Relaxed point defects in ZrCuTlS3 (Cmcm)

Each is one defect in a periodic cell, named by the atoms that it adds and removes. Nearby atoms may have rearranged, and its site needn't be the most stable one. Unless it was free, the lattice is the bulk crystal's, which may come from another functional.

One Cu vacancy (Cu11S36Tl12Zr12), relaxed in r2SCAN:
71
Lattice="-11.1973 0 0 -5.5987 -7.1138 -9.8089 11.1973 0 19.6178" pbc="T T T"
S -13.073 -6.238 -7.357
S -9.322 -6.238 -7.357
S -5.599 -6.238 -7.357
Zr -5.599 -7.108 -4.91
S -11.197 -5.381 -4.395
S -7.465 -5.384 -4.398
S -3.732 -5.384 -4.398
Tl -5.599 -3.376 -2.664
Cu -11.197 -6.584 -2.454
Cu -7.454 -6.576 -2.454
Cu -3.744 -6.576 -2.454
Tl -9.321 -3.485 -2.413
Tl -1.877 -3.485 -2.413
S -11.197 -5.389 -0.506
S -7.473 -5.386 -0.507
S -3.724 -5.386 -0.507
Zr -5.599 -7.086 -0.011
Zr -7.46 0.001 0.003
Zr -3.738 0.001 0.003
S -9.333 -1.717 0.515
S -5.599 -1.708 0.517
S -1.865 -1.717 0.515
S -9.331 -6.275 2.452
S -5.599 -6.269 2.452
S -1.866 -6.275 2.452
Tl 0 -3.759 2.452
Tl -7.488 -3.734 2.452
Tl -3.709 -3.734 2.452
Cu -9.338 -0.514 2.452
Cu -5.599 -0.501 2.452
Cu -1.859 -0.514 2.452
S -5.599 -1.708 4.387
S -1.865 -1.717 4.389
S 1.865 -1.717 4.389
Zr -5.599 -7.086 4.915
Zr -7.46 0.001 4.902
Zr -3.738 0.001 4.902
S -7.473 -5.386 5.411
S -3.724 -5.386 5.411
S 0 -5.389 5.41
Tl -1.877 -3.485 7.317
Tl 1.877 -3.485 7.317
Cu -3.744 -6.576 7.358
Cu 0 -6.584 7.358
Cu 3.744 -6.576 7.358
S 0 -0.854 7.353
S -3.725 -0.844 7.353
S 3.725 -0.844 7.353
Tl -5.599 -3.376 7.568
S -3.732 -5.384 9.303
S 0 -5.381 9.299
S 3.732 -5.384 9.303
Zr 5.599 -7.108 9.814
Zr -3.747 -0.013 9.85
Zr 3.747 -0.013 9.85
S -1.854 -1.722 10.308
S 1.854 -1.722 10.308
S 5.599 -1.703 10.309
Tl 0 -3.631 12.261
Tl -3.777 -3.507 12.261
Tl 3.777 -3.507 12.261
Cu -1.886 -0.537 12.261
Cu 1.886 -0.537 12.261
S -1.854 -1.722 14.215
S 1.854 -1.722 14.215
S 5.599 -1.703 14.213
Zr 3.747 -0.013 14.672
Zr 7.45 -0.013 14.672
S 0 -0.854 17.169
S 3.725 -0.844 17.169
S 7.473 -0.844 17.169
